Relaxed crystal structures

Ba8Ag2SnTe5 (I4/mmm), relaxed in r2SCAN+rVV10:
{"group": "I4/mmm", "cell": {"a": 9.881, "c": 14.049}, "sites": [["Sn", "2a", 0, 0, 0], ["Te", "2b", 0, 0, 0.5], ["Ag", "4c", 0, 0.5, 0], ["Te", "8f", 0.25, 0.25, 0.25], ["Ba", "8h", 0.2453, 0.2453, 0], ["Ba", "4e", 0, 0, 0.2478], ["Ba", "4d", 0, 0.5, 0.25]]}

Ba4AgSbTe2 (P4/mmm), relaxed in r2SCAN+rVV10:
{"group": "P4/mmm", "cell": {"a": 6.974, "c": 7.029}, "sites": [["Ba", "1a", 0, 0, 0], ["Ba", "1c", 0.5, 0.5, 0], ["Ba", "2e", 0, 0.5, 0.5], ["Ag", "1b", 0, 0, 0.5], ["Sb", "1d", 0.5, 0.5, 0.5], ["Te", "2f", 0, 0.5, 0]]}

K4AgBiTe (R3m), relaxed in r2SCAN+rVV10:
{"group": "R3m", "cell": {"a": 5.879, "c": 29.84}, "sites": [["Ag", "3a", 0, 0, 0], ["Bi", "3a", 0, 0, 0.0892], ["Te", "3a", 0, 0, 0.9105], ["K", "3a", 0, 0, 0.206], ["K", "3a", 0, 0, 0.7917], ["K", "3a", 0, 0, 0.3857], ["K", "3a", 0, 0, 0.6284]]}

BaAgScTe3 (Cmcm), relaxed in r2SCAN+rVV10:
{"group": "Cmcm", "cell": {"a": 4.415, "b": 14.771, "c": 11.149}, "sites": [["Sc", "4a", 0, 0, 0], ["Ba", "4c", 0, 0.7575, 0.25], ["Ag", "4c", 0, 0.4649, 0.25], ["Te", "4c", 0, 0.0768, 0.25], ["Te", "8f", 0, 0.3653, 0.0419]]}

Cs2AgVTeS3 (Cc), relaxed in r2SCAN+rVV10:
{"group": "Cc", "cell": {"a": 5.868, "b": 14.525, "c": 12.083, "beta": 93.89}, "sites": [["Ag", "4a", 0, 0.1045, 0.25], ["V", "4a", 0.5042, 0.096, 0.2558], ["Cs", "4a", 0.2714, 0.1254, 0.9098], ["Cs", "4a", 0.7711, 0.132, 0.6117], ["Te", "4a", 0.2992, 0.2003, 0.3879], ["S", "4a", 0.2784, 0.0059, 0.1565], ["S", "4a", 0.6749, 0.185, 0.1457], ["S", "4a", 0.7304, 0.0091, 0.358]]}

Cs2AgVTeS3 (Cc), relaxed in r2SCAN:
{"group": "Cc", "cell": {"a": 5.936, "b": 14.698, "c": 12.626, "beta": 97.29}, "sites": [["Ag", "4a", 0, 0.1144, 0.25], ["V", "4a", 0.5044, 0.106, 0.2539], ["Cs", "4a", 0.295, 0.1159, 0.9088], ["Cs", "4a", 0.7561, 0.1236, 0.6132], ["Te", "4a", 0.3178, 0.2102, 0.3804], ["S", "4a", 0.2668, 0.017, 0.1592], ["S", "4a", 0.6616, 0.1924, 0.1472], ["S", "4a", 0.7405, 0.0203, 0.3528]]}

Cs2AgTaTeS3 (Cc), relaxed in r2SCAN+rVV10:
{"group": "Cc", "cell": {"a": 6.049, "b": 14.462, "c": 12.668, "beta": 99.45}, "sites": [["Ag", "4a", 0, 0.1132, 0.25], ["Ta", "4a", 0.5031, 0.1085, 0.2559], ["Cs", "4a", 0.2992, 0.1193, 0.9042], ["Cs", "4a", 0.7452, 0.1235, 0.6159], ["Te", "4a", 0.3103, 0.215, 0.3854], ["S", "4a", 0.2507, 0.0153, 0.1516], ["S", "4a", 0.6684, 0.2019, 0.1477], ["S", "4a", 0.7576, 0.0157, 0.3582]]}

Cs12Ag5CuGeTa5Te5S19 (P1), relaxed in r2SCAN+rVV10:
{"group": "P1", "cell": {"a": 6.049, "b": 21.407, "c": 12.706, "alpha": 90.81, "beta": 100.81, "gamma": 82.36}, "sites": [["Ag", "1a", 0.9623, 0.0755, 0.25], ["Ag", "1a", 0.3019, 0.4099, 0.2579], ["Ag", "1a", 0.6341, 0.7449, 0.2505], ["Ag", "1a", 0.4056, 0.248, 0.7587], ["Ag", "1a", 0.7243, 0.5948, 0.7618], ["Ta", "1a", 0.4689, 0.0715, 0.2574], ["Ta", "1a", 0.8067, 0.407, 0.264], ["Ta", "1a", 0.1403, 0.7437, 0.2591], ["Ta", "1a", 0.9059, 0.2518, 0.7618], ["Ta", "1a", 0.2248, 0.5969, 0.7638], ["Cu", "1a", 0.0788, 0.9142, 0.764], ["Ge", "1a", 0.5756, 0.9171, 0.7644], ["Cs", "1a", 0.315, 0.0672, 0.9039], ["Cs", "1a", 0.6269, 0.409, 0.9088], ["Cs", "1a", 0.9552, 0.7617, 0.9038], ["Cs", "1a", 0.7336, 0.0647, 0.6223], ["Cs", "1a", 0.0697, 0.4113, 0.6234], ["Cs", "1a", 0.3943, 0.7547, 0.6246], ["Cs", "1a", 0.3451, 0.9212, 0.4083], ["Cs", "1a", 0.6856, 0.2503, 0.4106], ["Cs", "1a", 0.0145, 0.5911, 0.4127], ["Cs", "1a", 0.7318, 0.9088, 0.1167], ["Cs", "1a", 0.1069, 0.2494, 0.1251], ["Cs", "1a", 0.449, 0.5854, 0.1232], ["Te", "1a", 0.2541, 0.1375, 0.3949], ["Te", "1a", 0.5874, 0.4767, 0.3963], ["Te", "1a", 0.9171, 0.8095, 0.3942], ["Te", "1a", 0.7599, 0.1755, 0.8886], ["Te", "1a", 0.0755, 0.5197, 0.8884], ["S", "1a", 0.2362, 0.0112, 0.1496], ["S", "1a", 0.5777, 0.3453, 0.1576], ["S", "1a", 0.9134, 0.6835, 0.1487], ["S", "1a", 0.5974, 0.139, 0.1538], ["S", "1a", 0.9377, 0.4722, 0.1573], ["S", "1a", 0.2712, 0.8114, 0.1557], ["S", "1a", 0.7605, 0.0056, 0.3545], ["S", "1a", 0.0963, 0.3423, 0.3649], ["S", "1a", 0.4292, 0.6788, 0.3595], ["S", "1a", 0.6162, 0.3167, 0.6598], ["S", "1a", 0.9367, 0.6615, 0.6607], ["S", "1a", 0.0948, 0.1901, 0.652], ["S", "1a", 0.4165, 0.5363, 0.6537], ["S", "1a", 0.135, 0.3138, 0.8663], ["S", "1a", 0.4514, 0.6594, 0.8688], ["S", "1a", 0.4067, 0.8616, 0.8644], ["S", "1a", 0.2749, 0.9731, 0.6662], ["S", "1a", 0.7931, 0.8707, 0.6559], ["S", "1a", 0.8388, 0.9643, 0.8699]]}

Cs2AgTaTe4 (Fddd), relaxed in r2SCAN:
{"group": "Fddd", "origin": 2, "cell": {"a": 6.453, "b": 15.488, "c": 27.15}, "sites": [["Ag", "8a", 0.125, 0.125, 0.125], ["Ta", "8b", 0.625, 0.125, 0.125], ["Cs", "16g", 0.125, 0.125, 0.4436], ["Te", "32h", 0.8524, 0.2243, 0.1819]]}

Cs12Ag5CuSnTa5Te20Se4 (F222), relaxed in r2SCAN+rVV10:
{"group": "F222", "cell": {"a": 6.419, "b": 44.243, "c": 26.394}, "sites": [["Cu", "4a", 0, 0, 0], ["Sn", "4b", 0, 0, 0.5], ["Se", "16k", 0.7588, 0.027, 0.0562], ["Ag", "8f", 0, 0.3376, 0], ["Ta", "8f", 0, 0.8368, 0], ["Ag", "4c", 0.25, 0.25, 0.25], ["Ta", "4d", 0.25, 0.25, 0.75], ["Ag", "8i", 0.25, 0.583, 0.25], ["Ta", "8i", 0.25, 0.0821, 0.25], ["Te", "16k", 0.7247, 0.3718, 0.0587], ["Te", "16k", 0.7305, 0.3019, 0.9421], ["Te", "16k", 0.0173, 0.048, 0.1914], ["Te", "16k", 0.0235, 0.1162, 0.3096], ["Te", "16k", 0.5206, 0.2156, 0.1912], ["Cs", "8g", 0, 0, 0.3231], ["Cs", "16k", -0.003, 0.3346, 0.3184], ["Cs", "8h", 0.25, 0.25, 0.567], ["Cs", "16k", 0.7618, 0.0761, 0.5658]]}

Cs12LiAg5BiTa5Te20Se4 (F222), relaxed in r2SCAN+rVV10:
{"group": "F222", "cell": {"a": 6.414, "b": 44.882, "c": 26.23}, "sites": [["Li", "4a", 0, 0, 0], ["Bi", "4b", 0, 0, 0.5], ["Se", "16k", 0.7429, 0.0319, 0.0569], ["Ag", "8f", 0, 0.3358, 0], ["Ta", "8f", 0, 0.8351, 0], ["Ag", "4c", 0.25, 0.25, 0.25], ["Ta", "4d", 0.25, 0.25, 0.75], ["Ag", "8i", 0.25, 0.5826, 0.25], ["Ta", "8i", 0.25, 0.0822, 0.25], ["Te", "16k", 0.725, 0.3695, 0.0592], ["Te", "16k", 0.7305, 0.3008, 0.9416], ["Te", "16k", 0.0188, 0.0485, 0.1905], ["Te", "16k", 0.0224, 0.1163, 0.3091], ["Te", "16k", 0.521, 0.2159, 0.191], ["Cs", "8g", 0, 0, 0.3236], ["Cs", "16k", 0.9992, 0.3341, 0.3175], ["Cs", "8h", 0.25, 0.25, 0.5669], ["Cs", "16k", 0.7642, 0.0797, 0.5653]]}

Cs12LiAg5BiTa5Te24 (F222), relaxed in r2SCAN:
{"group": "F222", "cell": {"a": 6.494, "b": 46.656, "c": 26.868}, "sites": [["Li", "4a", 0, 0, 0], ["Bi", "4b", 0, 0, 0.5], ["Te", "16k", 0.7475, 0.0343, 0.0627], ["Ag", "8f", 0, 0.3332, 0], ["Ta", "8f", 0, 0.8327, 0], ["Ag", "4c", 0.25, 0.25, 0.25], ["Ta", "4d", 0.25, 0.25, 0.75], ["Ag", "8i", 0.25, 0.5833, 0.25], ["Ta", "8i", 0.25, 0.0839, 0.25], ["Te", "16k", 0.7248, 0.3657, 0.0577], ["Te", "16k", 0.7283, 0.2999, 0.9429], ["Te", "16k", 0.0242, 0.0509, 0.1919], ["Te", "16k", 0.0217, 0.1168, 0.3068], ["Te", "16k", 0.523, 0.217, 0.1927], ["Cs", "8g", 0, 0, 0.317], ["Cs", "16k", 0.0015, 0.3329, 0.3181], ["Cs", "8h", 0.25, 0.25, 0.5681], ["Cs", "16k", 0.7626, 0.0841, 0.5661]]}

Cs12Ag5BiCuTa5Te24 (F222), relaxed in r2SCAN:
{"group": "F222", "cell": {"a": 6.485, "b": 46.434, "c": 26.882}, "sites": [["Cu", "4a", 0, 0, 0], ["Bi", "4b", 0, 0, 0.5], ["Te", "16k", 0.7658, 0.0327, 0.0611], ["Ag", "8f", 0, 0.3341, 0], ["Ta", "8f", 0, 0.8334, 0], ["Ag", "4c", 0.25, 0.25, 0.25], ["Ta", "4d", 0.25, 0.25, 0.75], ["Ag", "8i", 0.25, 0.583, 0.25], ["Ta", "8i", 0.25, 0.0835, 0.25], ["Te", "16k", 0.7239, 0.3667, 0.0577], ["Te", "16k", 0.7287, 0.3003, 0.943], ["Te", "16k", 0.0238, 0.0504, 0.1919], ["Te", "16k", 0.0217, 0.1165, 0.3069], ["Te", "16k", 0.5229, 0.2169, 0.1927], ["Cs", "8g", 0, 0, 0.3178], ["Cs", "16k", 0.0011, 0.3332, 0.3184], ["Cs", "8h", 0.25, 0.25, 0.5681], ["Cs", "16k", 0.7674, 0.0828, 0.5657]]}

Cs8K4LiAg5BiTa5Te24 (F222), relaxed in r2SCAN+rVV10:
{"group": "F222", "cell": {"a": 6.412, "b": 44.866, "c": 25.955}, "sites": [["Li", "4a", 0, 0, 0], ["Bi", "4b", 0, 0, 0.5], ["Te", "16k", 0.7456, 0.0379, 0.0623], ["Ag", "8f", 0, 0.3375, 0], ["Ta", "8f", 0, 0.8363, 0], ["Ag", "4c", 0.25, 0.25, 0.25], ["Ta", "4d", 0.25, 0.25, 0.75], ["Ag", "8i", 0.25, 0.5832, 0.25], ["Ta", "8i", 0.25, 0.0836, 0.25], ["Te", "16k", 0.7224, 0.3713, 0.0595], ["Te", "16k", 0.7316, 0.302, 0.9415], ["Te", "16k", 0.0219, 0.05, 0.1888], ["Te", "16k", 0.0212, 0.1171, 0.3104], ["Te", "16k", 0.5208, 0.216, 0.1904], ["Cs", "8g", 0, 0, 0.3178], ["Cs", "16k", 0.9974, 0.334, 0.3172], ["Cs", "8h", 0.25, 0.25, 0.5659], ["K", "16k", 0.7675, 0.0834, 0.5646]]}

Cs12Ag5BiAuTa5Te20Se4 (F222), relaxed in r2SCAN+rVV10:
{"group": "F222", "cell": {"a": 6.424, "b": 44.739, "c": 26.196}, "sites": [["Au", "4a", 0, 0, 0], ["Bi", "4b", 0, 0, 0.5], ["Se", "16k", 0.7384, 0.0327, 0.059], ["Ag", "8f", 0, 0.336, 0], ["Ta", "8f", 0, 0.8353, 0], ["Ag", "4c", 0.25, 0.25, 0.25], ["Ta", "4d", 0.25, 0.25, 0.75], ["Ag", "8i", 0.25, 0.5825, 0.25], ["Ta", "8i", 0.25, 0.0819, 0.25], ["Te", "16k", 0.7257, 0.3698, 0.0592], ["Te", "16k", 0.7302, 0.301, 0.9416], ["Te", "16k", 0.0181, 0.0481, 0.1906], ["Te", "16k", 0.0231, 0.1159, 0.3095], ["Te", "16k", 0.5211, 0.2158, 0.191], ["Cs", "8g", 0, 0, 0.3225], ["Cs", "16k", 0.9989, 0.3343, 0.3175], ["Cs", "8h", 0.25, 0.25, 0.5668], ["Cs", "16k", 0.7556, 0.0784, 0.5641]]}

Cs12Ag5BiAuTa5Te20Se4 (C2), relaxed in r2SCAN:
{"group": "C2", "cell": {"a": 6.461, "b": 26.825, "c": 23.305, "beta": 97.86}, "sites": [["Cs", "2a", 0, 0, 0], ["Cs", "2a", 0, 0.3644, 0], ["Cs", "2b", 0, 0.1071, 0.5], ["Cs", "2b", 0, 0.7522, 0.5], ["Cs", "4c", 0.1622, 0.4989, 0.3401], ["Cs", "4c", 0.1653, 0.2504, 0.832], ["Cs", "4c", 0.1653, 0.8669, 0.3384], ["Cs", "4c", 0.1667, 0.6143, 0.8321], ["Ag", "2a", 0, 0.682, 0], ["Ag", "4c", 0.1663, 0.1825, 0.3345], ["Ag", "4c", 0.1673, 0.9321, 0.8305], ["Bi", "2b", 0, 0.9362, 0.5], ["Au", "2b", 0, 0.3673, 0.5], ["Ta", "2a", 0, 0.1822, 0], ["Ta", "4c", 0.1668, 0.6826, 0.3352], ["Ta", "4c", 0.1675, 0.4324, 0.8311], ["Te", "4c", 0.0278, 0.4894, 0.102], ["Te", "4c", 0.0297, 0.625, 0.5984], ["Te", "4c", 0.0712, 0.2404, 0.5987], ["Te", "4c", 0.0722, 0.8749, 0.1022], ["Te", "4c", 0.0916, 0.3749, 0.2362], ["Te", "4c", 0.0925, 0.7403, 0.7314], ["Te", "4c", 0.1383, 0.9902, 0.2353], ["Te", "4c", 0.1401, 0.1246, 0.7312], ["Te", "4c", 0.1942, 0.1247, 0.9333], ["Te", "4c", 0.2394, 0.7397, 0.9334], ["Se", "4c", 0.1784, 0.9892, 0.4299], ["Se", "4c", 0.2497, 0.3725, 0.4332]]}

Cs12Ag5BiAuTa5Te22Se2 (C2), relaxed in r2SCAN+rVV10:
{"group": "C2", "cell": {"a": 6.413, "b": 26.305, "c": 22.887, "beta": 98.1}, "sites": [["Cs", "2a", 0, 0, 0], ["Cs", "2a", 0, 0.3655, 0], ["Cs", "2b", 0, 0.1181, 0.5], ["Cs", "2b", 0, 0.7548, 0.5], ["Cs", "4c", 0.177, 0.4988, 0.3346], ["Cs", "4c", 0.1663, 0.2506, 0.8332], ["Cs", "4c", 0.1685, 0.8687, 0.3385], ["Cs", "4c", 0.1655, 0.6155, 0.8332], ["Ag", "2a", 0, 0.6827, 0], ["Ag", "4c", 0.1677, 0.1838, 0.3339], ["Ag", "4c", 0.1659, 0.9324, 0.8315], ["Bi", "2b", 0, 0.9389, 0.5], ["Au", "2b", 0, 0.3681, 0.5], ["Ta", "2a", 0, 0.1828, 0], ["Ta", "4c", 0.1666, 0.6835, 0.3336], ["Ta", "4c", 0.1662, 0.4328, 0.8325], ["Te", "4c", 0.0302, 0.4911, 0.0998], ["Te", "4c", 0.0297, 0.6242, 0.5988], ["Te", "4c", 0.0705, 0.2431, 0.5992], ["Te", "4c", 0.0704, 0.8742, 0.0998], ["Te", "4c", 0.0942, 0.3739, 0.236], ["Te", "4c", 0.0949, 0.7425, 0.7338], ["Te", "4c", 0.1405, 0.9921, 0.2346], ["Te", "4c", 0.1378, 0.125, 0.7338], ["Te", "4c", 0.1946, 0.124, 0.9323], ["Te", "4c", 0.2371, 0.7415, 0.9324], ["Te", "4c", 0.2182, 1.0002, 0.43], ["Se", "4c", 0.2494, 0.3731, 0.431]]}
